Relaxed surfaces of GaReW2 (P4/nmm)

Miller indices refer to the conventional cell with roughly a = 3.1 Å, c = 12.3 Å. A slab's termination, or an adsorbate's site, needn't be the most stable one. Unless it was free, the lattice is the bulk crystal's, which may come from another functional.

A (001) slab (2 Ga, 2 Re and 4 W atoms), relaxed in r2SCAN:
8
Lattice="3.1685 0 0 0 3.1685 0 0 0 25.3753" pbc="T T F"
Ga 2.376 2.376 7.412
Re 0.792 0.792 8.8
W 2.376 2.376 10.296
W 0.792 0.792 11.927
W 2.376 2.376 13.448
W 0.792 0.792 15.08
Re 2.376 2.376 16.575
Ga 0.792 0.792 17.963
